Relaxed structures from a DFT study of these cases:
- Al on Zn's site with added H near the interface of amorphous HfO2 on amorphous InGaZn4O7
- Al on Zn's site near the interface of amorphous HfO2 on amorphous InGaZn4O7

They can include metastable forms and reference structures, such as a clean host or a free molecule. Learned potentials proposed many of the starting structures, and made any amorphous part.

A periodic cell (Ga11HHf40In11O157Zn44, charge -1), relaxed in HSE06:
264
Lattice="11 0 0 0 11 0 0 0 26.5684" pbc="T T T"
O 4.37 8.58 0.11
O 10.934 7.08 0.544
O 2.923 6.444 0.635
In 1.474 2.487 0.805
O 6.751 8.926 0.9
O 9.696 9.464 0.891
Zn 0.135 10.762 1.027
Zn 7.329 7.063 1.098
O 6.152 5.509 1.31
Zn 5.898 1.745 1.388
O 1.268 4.44 1.429
Zn 2.841 8.336 1.423
O 1.843 9.935 1.457
O 5.148 10.935 1.494
In 7.96 10.466 1.561
O 10.864 1.558 1.994
Zn 4.407 6.006 1.952
Zn 3.305 0.035 2.129
Zn 10.154 7.889 2.175
O 7.819 1.389 2.275
O 2.626 1.845 2.429
Zn 5.511 9.11 2.487
O 5.411 3.174 2.569
Ga 9.3 2.323 2.746
O 8.887 4.082 2.675
Zn 6.909 4.332 2.69
O 8.419 7.2 2.772
O 4.204 7.774 2.862
Zn 1.473 5.128 3.178
O 3.455 5.372 3.579
O 7.025 9.913 3.557
Zn 0.989 1.812 3.681
In 3.744 3.171 3.708
O 0.112 6.456 3.651
O 10.255 9.122 3.911
O 3.963 10.559 3.988
In 9.039 5.664 4.111
Zn 5.76 0.178 4.395
O 1.73 3.487 4.406
Zn 8.202 8.643 4.417
O 9.962 1.844 4.48
O 7.085 4.852 4.608
Ga 3.595 6.994 4.602
O 2.176 8.323 4.564
Zn 10.143 10.906 4.695
Ga 0.399 7.902 4.763
O 1.258 0.265 5.05
O 5.022 2.046 5.021
Ga 2.726 10 5.152
Zn 6.373 3.333 5.482
O 8.285 7.158 5.653
O 5.043 7.361 5.68
O 10.042 4.916 5.847
Zn 1.048 4.636 5.89
Zn 9.57 3.014 6.088
Zn 6.515 6.122 6.065
O 8.87 10.382 6.059
O 2.382 6.057 6.178
O 5.987 10.81 6.382
Ga 1.194 1.302 6.612
O 0.087 7.898 6.57
O 7.765 2.389 6.7
Zn 4.691 1.308 6.773
Zn 5.305 8.926 6.818
Ga 7.666 0.479 6.906
O 0.476 2.949 6.909
O 5.344 4.481 6.866
O 3.268 9.445 6.865
O 2.867 1.067 7.314
In 9.46 6.524 7.304
Zn 10.154 9.54 7.304
Zn 3.694 5.292 7.439
Zn 2.021 7.669 7.515
O 0.11 0.246 7.663
O 7.605 5.537 7.963
In 6.55 3.688 8.428
O 6.251 8.329 8.435
O 5.227 2.037 8.51
Ga 2.696 10.444 8.458
O 7.716 0.259 8.712
Zn 0.566 3.802 8.743
O 10.656 5.523 8.719
O 3.496 6.87 8.719
O 9.345 8.378 8.691
O 2.553 4.147 8.892
O 1.498 9.067 8.861
Zn 3.309 2.38 9.249
Ga 0.253 0.92 9.389
Zn 5.809 0.579 9.643
In 6.754 6.495 9.602
O 4.233 10.276 9.595
O 2.061 0.789 9.722
O 10.388 2.495 9.685
Zn 4.559 8.324 9.66
In 7.699 9.376 9.814
O 5.343 4.952 10.027
In 10.873 8.902 10.187
Zn 8.444 1.473 10.282
O 7.359 3.16 10.38
In 3.286 5.574 10.378
O 10.182 10.849 10.364
Ga 10.292 5.899 10.455
O 8.453 6.083 10.858
O 0.534 7.131 11.001
O 6.33 8.041 10.952
O 7.055 0.073 11.085
O 4.113 2.12 11.065
H 1.513 2.716 11.079
Zn 5.584 3.393 11.358
In 3.392 0.086 11.517
O 3.791 7.42 11.466
O 9.003 8.869 11.458
Zn 8.495 4.232 11.622
O 10.503 4.553 11.713
Zn 10.935 2.601 11.765
O 1.679 9.952 11.948
Zn 2.06 8.074 11.995
O 9.161 1.683 12.24
O 2.473 4.922 12.186
Zn 9.406 10.669 12.183
Zn 2.604 2.79 12.354
Zn 8.225 7.403 12.461
Ga 5.191 8.087 12.538
O 4.816 9.882 12.531
Zn 6.455 10.86 12.919
Zn 0.655 5.55 13.022
O 5.193 4.04 13.175
O 0.865 1.76 13.39
O 6.452 7.049 13.443
O 3.725 0.996 13.483
O 8.229 4.136 13.558
O 1.435 7.32 13.647
Zn 1.028 10.842 13.606
O 6.573 1.664 13.771
Ga 8.314 2.297 13.803
Zn 3.565 5.055 13.794
O 9.496 6.714 13.832
O 10.183 10.015 13.841
Zn 6.533 5.1 14.003
Zn 10.703 8.158 14.249
O 7.191 9.61 14.279
O 2.934 3.234 14.35
Hf 4.823 2.285 14.641
O 4.448 8.349 14.624
Zn 4.06 10.369 14.616
O 0.022 4.432 14.668
Hf 1.114 2.82 15.106
O 2.083 10.023 15.061
O 9.26 1.512 15.153
Hf 9.301 5.337 15.329
O 3.102 5.93 15.444
Hf 2.514 7.86 15.354
Hf 8.768 10.345 15.379
Hf 6.527 7.898 15.492
O 7.288 5.947 15.626
O 4.814 0.779 16.024
O 5.144 3.873 15.973
O 0.593 7.829 16.05
O 8.469 8.372 16.126
O 8.266 3.808 16.224
O 0.725 1.35 16.36
O 7.606 0.429 16.631
O 10.321 9.997 16.575
O 2.017 3.515 16.854
O 5.329 6.555 16.987
O 5.846 9.123 16.96
Hf 1.326 10.42 17.022
Hf 3.509 4.828 17.133
O 9.801 6.046 17.149
Hf 8.83 2.088 17.187
O 2.875 8.782 17.169
Hf 6.648 4.687 17.357
Hf 10.138 8.049 17.44
Hf 5.864 0.099 17.675
O 10.291 3.511 18.045
Hf 4.473 7.955 18.155
O 2.138 0.671 18.312
O 7.275 2.797 18.267
O 10.1 0.993 18.381
Hf 0.992 2.294 18.384
O 3.028 6.293 18.443
O 4.933 4.248 18.494
O 0.416 9.343 18.605
O 7.672 5.793 18.739
O 8.793 8.631 18.933
O 4.719 9.89 18.939
O 7.407 0.205 19.096
O 5.1 1.494 19.219
Hf 9.565 5.097 19.174
O 2.296 3.786 19.299
O 0.294 6.821 19.337
Hf 9.285 10.599 19.606
O 5.61 7.43 19.82
Hf 4.166 3.211 20.07
Hf 1.817 5.637 20.143
Hf 7.172 1.965 20.312
O 8.643 3.591 20.337
Hf 7.649 7.659 20.282
Hf 1.037 8.734 20.395
O 0.605 1.964 20.46
Hf 4.332 10.948 20.55
O 2.386 10.253 20.64
O 10.913 4.658 20.734
O 2.664 7.534 20.787
O 8.927 1.095 20.89
O 8.949 6.359 20.93
O 10.833 10.292 21.036
O 5.879 3.401 21.1
O 3.326 1.645 21.169
O 3.571 4.978 21.231
O 8.313 9.476 21.302
O 6.114 0.504 21.454
Hf 10.021 2.704 21.513
Hf 4.676 7.325 21.669
Hf 1.554 0.724 21.798
O 4.714 9.397 21.86
O 10.927 7.91 22.053
O 6.698 7.931 22.152
O 1.371 5.842 22.343
Hf 10.18 5.853 22.471
O 7.797 2.497 22.677
O 5.739 5.851 22.661
Hf 6.587 9.992 22.687
O 10.819 1.117 22.923
O 1.695 3.156 22.904
Hf 9.898 9.818 22.865
Hf 6.505 4.024 22.976
O 1.488 9.673 23.017
Hf 2.909 4.583 23.146
O 10.272 3.886 23.171
O 8.264 5.445 23.447
O 3.581 7.272 23.378
Hf 1.549 7.648 23.419
O 4.594 3.426 23.618
O 8.272 10.834 23.557
O 2.363 0.914 23.753
O 8.841 8.213 23.776
Hf 7.093 7.042 24.091
O 5.707 0.556 24.238
Hf 0.493 2.428 24.463
O 10.963 6.697 24.474
O 6.062 8.861 24.487
Hf 7.732 1.461 24.624
Hf 4.038 1.817 24.833
O 2.451 5.635 24.839
O 10.717 9.683 24.795
Zn 9.105 4.094 24.876
O 7.148 3.532 24.973
Hf 1.799 10.386 24.983
O 9.514 2.062 25.097
O 2.118 8.37 25.248
O 5.584 6.087 25.259
O 2.365 2.882 25.525
Hf 3.89 7.121 25.461
Hf 9.839 8.062 25.639
O 10.961 4.083 25.7
O 3.636 10.977 25.747
O 8.177 6.97 25.905
O 0.805 0.865 26.032
Hf 5.541 10.144 26.047
O 7.257 0.356 26.307
Zn 5.873 4.357 26.26
O 5.053 2.567 26.365
Hf 1.066 5.616 26.367

A periodic cell (Ga11HHf40In11O157Zn44, net moment 1 μB), relaxed in HSE06:
264
Lattice="11 0 0 0 11 0 0 0 26.5684" pbc="T T T"
O 4.391 8.587 0.112
O 10.948 7.09 0.534
O 2.947 6.452 0.637
In 1.464 2.497 0.801
O 6.769 8.931 0.909
O 9.713 9.471 0.86
Zn 0.155 10.762 1.022
Zn 7.35 7.069 1.101
O 6.172 5.508 1.311
Zn 5.918 1.766 1.417
O 1.299 4.449 1.424
Zn 2.866 8.339 1.432
O 1.869 9.941 1.429
O 5.18 10.949 1.501
In 7.984 10.47 1.56
O 10.868 1.562 1.97
Zn 4.429 6.017 1.957
Zn 3.332 0.027 2.114
O 7.826 1.407 2.243
Zn 10.175 7.901 2.168
O 2.623 1.827 2.409
Zn 5.548 9.114 2.507
O 5.446 3.171 2.65
Ga 9.308 2.326 2.72
O 8.902 4.089 2.708
Zn 6.938 4.354 2.695
O 8.437 7.218 2.77
O 4.231 7.783 2.868
Zn 1.482 5.162 3.158
O 3.468 5.379 3.577
O 0.132 6.482 3.635
O 7.062 9.942 3.564
Zn 0.991 1.796 3.666
In 3.695 3.167 3.661
O 10.301 9.137 3.881
O 3.985 10.583 3.989
In 9.059 5.7 4.113
Zn 5.781 0.206 4.378
O 9.975 1.809 4.446
O 1.7 3.501 4.362
Zn 8.252 8.689 4.451
O 7.089 4.897 4.641
Ga 3.613 7.002 4.607
O 2.205 8.348 4.555
Zn 10.19 10.886 4.728
Ga 0.43 7.921 4.753
O 1.292 0.291 5.084
O 4.979 2.056 5.057
Ga 2.751 10.015 5.153
Zn 6.06 3.553 5.377
O 8.318 7.177 5.658
O 5.057 7.378 5.689
Zn 1.097 4.698 5.845
O 10.08 4.956 5.832
Zn 9.748 3.05 5.954
Zn 6.566 6.206 6.113
O 8.946 10.217 6.071
O 2.409 6.109 6.159
O 6.013 10.804 6.369
Ga 1.23 1.343 6.635
O 0.129 7.894 6.564
Zn 4.715 1.294 6.798
Zn 5.275 8.925 6.836
Ga 7.724 0.235 6.932
O 8.152 2.18 6.866
O 0.573 3.02 6.89
O 5.275 4.532 6.904
O 3.266 9.485 6.89
In 9.47 6.566 7.32
O 2.88 1.101 7.405
Zn 10.319 9.532 7.402
Zn 3.643 5.369 7.484
Zn 2.005 7.721 7.52
O 0.035 0.38 7.661
H 8.448 2.237 7.787
O 7.575 5.57 7.974
O 6.26 8.37 8.439
O 5.234 2.045 8.526
Ga 2.672 10.479 8.495
In 6.374 3.818 8.556
O 7.675 0.23 8.748
Zn 0.63 3.903 8.695
O 10.664 5.578 8.726
O 3.431 6.938 8.778
O 9.384 8.401 8.756
O 1.364 9.188 8.788
O 2.591 4.188 8.928
Zn 3.291 2.385 9.219
Ga 0.223 0.954 9.412
Zn 5.745 0.525 9.605
In 6.772 6.56 9.63
Zn 4.565 8.329 9.694
O 4.166 10.266 9.652
O 2.022 0.83 9.815
O 10.63 2.621 9.781
In 7.716 9.376 9.861
O 5.333 5.009 10.099
In 10.899 8.977 10.299
In 3.251 5.602 10.438
O 10.093 10.927 10.377
Zn 8.233 1.412 10.483
O 7.327 3.177 10.454
Ga 10.298 5.958 10.458
O 8.459 6.154 10.883
O 0.553 7.165 11.033
O 6.235 8.095 10.954
O 6.913 0.053 11.111
O 4.029 2.174 11.065
Zn 5.541 3.397 11.429
O 8.998 8.91 11.524
In 3.33 0.064 11.558
Zn 8.445 4.316 11.643
O 3.745 7.359 11.593
Zn 10.753 2.657 11.746
O 10.468 4.596 11.711
O 1.573 9.932 11.961
Zn 2.034 8.071 12.129
O 2.405 4.765 12.18
O 9.087 1.641 12.324
Zn 9.473 10.675 12.259
Zn 2.722 2.76 12.422
Zn 8.289 7.427 12.541
Ga 5.178 8.047 12.601
O 4.741 9.848 12.636
O 1.009 1.92 12.979
Zn 6.412 10.848 12.966
Zn 0.584 5.5 13.079
O 5.143 4.037 13.242
O 6.53 7.043 13.423
O 3.706 1.012 13.476
O 8.203 4.141 13.57
O 1.444 7.185 13.734
Zn 1.06 10.912 13.716
O 6.554 1.661 13.83
Zn 3.485 5.022 13.826
Ga 8.282 2.316 13.894
O 9.557 6.696 13.884
O 10.215 10.01 13.905
Zn 6.514 5.12 13.974
Zn 10.755 8.151 14.315
O 7.179 9.604 14.287
O 2.923 3.202 14.453
O 10.939 4.324 14.646
O 4.502 8.161 14.636
Zn 4.076 10.307 14.597
Hf 4.802 2.251 14.714
O 2.209 9.763 14.917
Hf 1.089 2.71 15.008
O 9.329 1.57 15.206
Hf 9.28 5.291 15.351
Hf 2.576 7.743 15.413
Hf 8.748 10.338 15.39
O 3.047 5.78 15.539
Hf 6.517 7.86 15.52
O 0.964 0.865 15.599
O 7.269 5.915 15.622
O 4.769 0.697 16.027
O 5.056 3.787 16.08
O 0.637 7.959 16.132
O 8.47 8.36 16.117
O 8.188 3.784 16.239
O 7.54 0.482 16.548
O 10.245 10.007 16.643
O 1.793 3.317 16.828
Hf 1.308 10.284 16.872
O 5.391 6.586 17.012
O 5.845 9.12 16.97
O 9.82 6.037 17.14
Hf 8.731 2.091 17.235
Hf 3.354 4.625 17.205
O 2.901 8.757 17.191
Hf 6.587 4.723 17.381
Hf 10.105 8.04 17.469
Hf 5.851 0.075 17.67
O 1.939 0.702 18.079
O 10.237 3.512 18.061
Hf 4.48 7.924 18.185
O 10.146 1.034 18.302
O 7.231 2.86 18.331
O 2.997 6.237 18.389
Hf 0.893 2.297 18.52
O 4.889 4.271 18.532
O 0.344 9.376 18.639
O 7.676 5.809 18.75
O 8.754 8.65 18.919
O 7.491 0.276 19.008
O 4.747 9.87 18.965
O 5.087 1.475 19.211
O 2.327 3.8 19.202
Hf 9.551 5.097 19.195
O 0.302 6.842 19.342
Hf 9.353 10.594 19.568
O 5.626 7.416 19.837
Hf 4.186 3.211 20.105
Hf 1.835 5.662 20.12
Hf 7.201 1.968 20.319
Hf 7.658 7.668 20.294
O 8.647 3.614 20.374
Hf 1.062 8.752 20.38
O 0.626 1.98 20.517
O 2.395 10.292 20.57
Hf 4.354 10.949 20.559
O 10.938 4.654 20.728
O 2.721 7.545 20.701
O 8.977 1.104 20.843
O 8.976 6.381 20.935
O 10.868 10.316 21.046
O 5.895 3.39 21.114
O 3.331 1.644 21.177
O 3.556 4.951 21.216
O 8.345 9.494 21.28
O 6.156 0.496 21.427
Hf 10.007 2.717 21.565
Hf 4.693 7.356 21.681
Hf 1.58 0.7 21.841
O 4.715 9.42 21.889
O 10.955 7.951 22.058
O 6.711 7.96 22.157
O 1.392 5.887 22.328
Hf 10.209 5.874 22.476
O 5.755 5.861 22.641
O 7.849 2.51 22.661
Hf 6.599 10.011 22.705
Hf 9.894 9.833 22.848
O 10.835 1.121 22.94
O 1.71 3.186 22.926
Hf 6.537 4.041 22.974
O 1.604 9.696 23
Hf 2.925 4.611 23.149
O 10.293 3.917 23.191
O 8.274 5.458 23.443
O 3.579 7.264 23.369
Hf 1.551 7.677 23.439
O 8.286 10.854 23.549
O 4.615 3.451 23.626
O 2.384 0.946 23.771
O 8.845 8.233 23.773
Hf 7.11 7.053 24.093
O 5.73 0.575 24.227
Hf 0.524 2.435 24.476
O 10.966 6.699 24.467
O 6.071 8.87 24.491
Hf 7.754 1.47 24.64
O 10.774 9.654 24.743
O 2.459 5.649 24.844
Hf 4.067 1.846 24.85
Zn 9.13 4.107 24.887
O 7.169 3.537 24.962
Hf 1.843 10.398 24.994
O 9.535 2.075 25.1
O 5.6 6.093 25.25
O 2.143 8.378 25.26
O 2.393 2.889 25.544
Hf 3.905 7.13 25.464
Hf 9.852 8.075 25.636
O 10.984 4.08 25.719
O 3.669 10.997 25.754
O 8.193 6.977 25.901
O 0.82 0.862 26.02
Hf 5.564 10.149 26.058
O 7.293 0.34 26.292
Zn 5.9 4.373 26.251
O 5.09 2.582 26.389
Hf 1.085 5.625 26.372
